Relaxed structures: Fm-3m HfN(100) on Pm-3m Ca3PN(110)

6 cells of HfN(100) on 2 of Ca3PN(110), with [011] along [1-10]; the film is strained by +4.1% and −1.9% in the plane and −0.2% along its normal. The learned potential PET-MAD placed the film on the substrate, for up to three pairs of terminations. DFT then relaxed up to 6 Å on each side of the interface, with the rest of the substrate held and the rest of the film rigid, and the same atoms of each slab alone.

The interface (42 Ca, 36 Hf, 50 N and 14 P atoms), relaxed in r2SCAN+rVV10:
142
Lattice="0 6.6432 0 -9.3948 0 0 0 0 50.4" pbc="T T F"
Ca -7.052 5.434 7.353
Ca -2.354 5.434 7.353
Ca -4.7 3.083 8.388
Ca -0.003 3.083 8.388
N -7.05 3.471 8.413
N -2.353 3.471 8.413
P -4.705 6.525 8.699
P -0.007 6.525 8.699
Ca -7.047 1.42 9.876
Ca -2.349 1.42 9.876
Ca -7.047 4.696 10.38
Ca -2.349 4.696 10.38
Ca -4.698 0.044 11.78
Ca 0 0.044 11.78
P -4.704 3.273 11.842
P -0.007 3.273 11.842
N -7.048 6.624 11.769
N -2.351 6.624 11.769
Ca -7.046 1.661 13.423
Ca -2.349 1.661 13.423
Ca -7.046 4.982 13.423
Ca -2.349 4.982 13.423
P -4.697 0 15.084
P 0 0 15.084
N -7.046 3.322 15.084
Ca -4.697 3.322 15.084
N -2.349 3.322 15.084
Ca 0 3.322 15.084
Ca -7.046 1.661 16.745
Ca -2.349 1.661 16.745
Ca -7.046 4.982 16.745
Ca -2.349 4.982 16.745
N -7.046 0 18.406
Ca -4.697 0 18.406
N -2.349 0 18.406
Ca 0 0 18.406
P -4.697 3.322 18.406
P 0 3.322 18.406
Ca -7.046 1.661 20.066
Ca -2.349 1.661 20.066
Ca -7.046 4.982 20.066
Ca -2.349 4.982 20.066
P -4.697 0 21.727
P 0 0 21.727
N -7.046 3.322 21.727
Ca -4.697 3.322 21.727
N -2.349 3.322 21.727
Ca 0 3.322 21.727
Ca -7.046 1.661 23.388
Ca -2.349 1.661 23.388
Ca -7.046 4.982 23.388
Ca -2.349 4.982 23.388
P 0 3.258 24.809
Ca 0 0.231 24.967
P -4.697 3.296 25.134
N -7.055 6.6 25.11
N -2.34 6.6 25.11
Ca -4.697 6.497 25.25
Ca -7.452 4.678 26.46
Ca -1.943 4.678 26.46
Ca -7.042 1.491 26.933
Ca -2.352 1.491 26.933
P 0.001 0.021 27.99
Ca -4.697 3.229 28.316
P -4.696 0.24 28.495
N -7.15 3.498 28.476
N -2.243 3.497 28.475
Ca -9.394 2.756 28.925
Ca -7.047 5.56 29.322
Ca -2.346 5.56 29.322
Hf -4.694 0.506 31.593
N -9.392 2.149 31.585
N -6.246 2.122 31.721
N -3.143 2.122 31.721
N -9.391 5.448 31.665
N -6.287 5.454 31.66
N -3.102 5.454 31.66
Hf -7.807 3.723 31.807
Hf -1.581 3.723 31.807
Hf -4.694 3.762 31.816
Hf -7.863 0.531 31.855
Hf -1.525 0.531 31.855
N -4.694 0.46 33.839
N -7.836 0.462 33.939
N -1.552 0.462 33.939
N -7.798 3.79 33.924
N -4.694 3.788 33.894
N -1.59 3.79 33.924
Hf -6.235 2.099 33.997
Hf -3.153 2.099 33.997
Hf -9.392 2.158 33.988
Hf -9.392 5.416 33.983
Hf -6.248 5.467 33.97
Hf -3.141 5.467 33.97
Hf -7.814 0.452 36.159
Hf -4.694 0.453 36.16
Hf -1.575 0.452 36.159
N -9.392 2.106 36.248
Hf -7.836 3.795 36.161
Hf -4.694 3.792 36.151
Hf -1.552 3.795 36.161
N -6.263 5.436 36.243
N -3.126 5.436 36.243
N -9.392 5.461 36.247
N -6.268 2.132 36.255
N -3.121 2.132 36.255
N -7.826 0.463 38.442
N -4.694 0.463 38.442
N -1.563 0.463 38.442
Hf -9.392 2.124 38.442
Hf -6.26 2.124 38.442
Hf -3.129 2.124 38.442
N -7.826 3.785 38.442
N -4.694 3.785 38.442
N -1.563 3.785 38.442
Hf -9.392 5.446 38.442
Hf -6.26 5.446 38.442
Hf -3.129 5.446 38.442
Hf -7.823 0.462 40.684
Hf -4.692 0.462 40.684
Hf -1.56 0.462 40.684
N -9.388 2.123 40.711
N -6.256 2.123 40.711
N -3.125 2.123 40.711
Hf -7.823 3.784 40.684
Hf -4.692 3.784 40.684
Hf -1.56 3.784 40.684
N -9.388 5.445 40.711
N -6.256 5.445 40.711
N -3.125 5.445 40.711
Hf -9.387 2.123 42.837
Hf -6.255 2.123 42.837
Hf -3.123 2.123 42.837
Hf -9.387 5.445 42.837
Hf -6.255 5.445 42.837
Hf -3.123 5.445 42.837
N -7.82 0.462 43.02
N -4.688 0.462 43.02
N -1.556 0.462 43.02
N -7.82 3.783 43.02
N -4.688 3.783 43.02
N -1.556 3.783 43.02

The strained slab of Fm-3m HfN(100) alone (36 Hf and 36 N atoms), relaxed in r2SCAN+rVV10:
72
Lattice="0 6.6432 0 -9.3948 0 0 0 0 25.6" pbc="T T F"
N -9.393 2.118 7.124
N -6.261 2.118 7.124
N -3.13 2.118 7.124
N -9.393 5.439 7.124
N -6.261 5.439 7.124
N -3.13 5.439 7.124
Hf -7.827 0.457 7.295
Hf -4.695 0.457 7.295
Hf -1.564 0.457 7.295
Hf -7.827 3.778 7.295
Hf -4.695 3.778 7.295
Hf -1.564 3.778 7.295
N -7.827 0.457 9.386
N -4.696 0.457 9.386
N -1.564 0.457 9.386
N -7.827 3.779 9.386
N -4.696 3.779 9.386
N -1.564 3.779 9.386
Hf -9.393 2.118 9.47
Hf -6.261 2.118 9.47
Hf -3.13 2.118 9.47
Hf -9.393 5.44 9.47
Hf -6.261 5.44 9.47
Hf -3.13 5.44 9.47
Hf -7.827 0.458 11.631
Hf -4.696 0.458 11.631
Hf -1.564 0.458 11.631
Hf -7.827 3.779 11.631
Hf -4.696 3.779 11.631
Hf -1.564 3.779 11.631
N -9.393 2.119 11.729
N -6.261 2.119 11.729
N -3.13 2.119 11.729
N -9.393 5.44 11.729
N -6.261 5.44 11.729
N -3.13 5.44 11.729
N -7.827 0.458 13.918
N -4.696 0.458 13.918
N -1.564 0.458 13.918
Hf -9.393 2.119 13.918
Hf -6.262 2.119 13.918
Hf -3.13 2.119 13.918
N -7.827 3.779 13.918
N -4.696 3.779 13.918
N -1.564 3.779 13.918
Hf -9.393 5.44 13.918
Hf -6.262 5.44 13.918
Hf -3.13 5.44 13.918
Hf -7.825 0.457 16.16
Hf -4.693 0.457 16.16
Hf -1.562 0.457 16.16
N -9.39 2.118 16.187
N -6.258 2.118 16.187
N -3.126 2.118 16.187
Hf -7.825 3.778 16.16
Hf -4.693 3.778 16.16
Hf -1.562 3.778 16.16
N -9.39 5.439 16.187
N -6.258 5.439 16.187
N -3.126 5.439 16.187
Hf -9.388 2.118 18.313
Hf -6.257 2.118 18.313
Hf -3.125 2.118 18.313
Hf -9.388 5.439 18.313
Hf -6.257 5.439 18.313
Hf -3.125 5.439 18.313
N -7.821 0.456 18.497
N -4.689 0.456 18.497
N -1.558 0.456 18.497
N -7.821 3.778 18.497
N -4.689 3.778 18.497
N -1.558 3.778 18.497
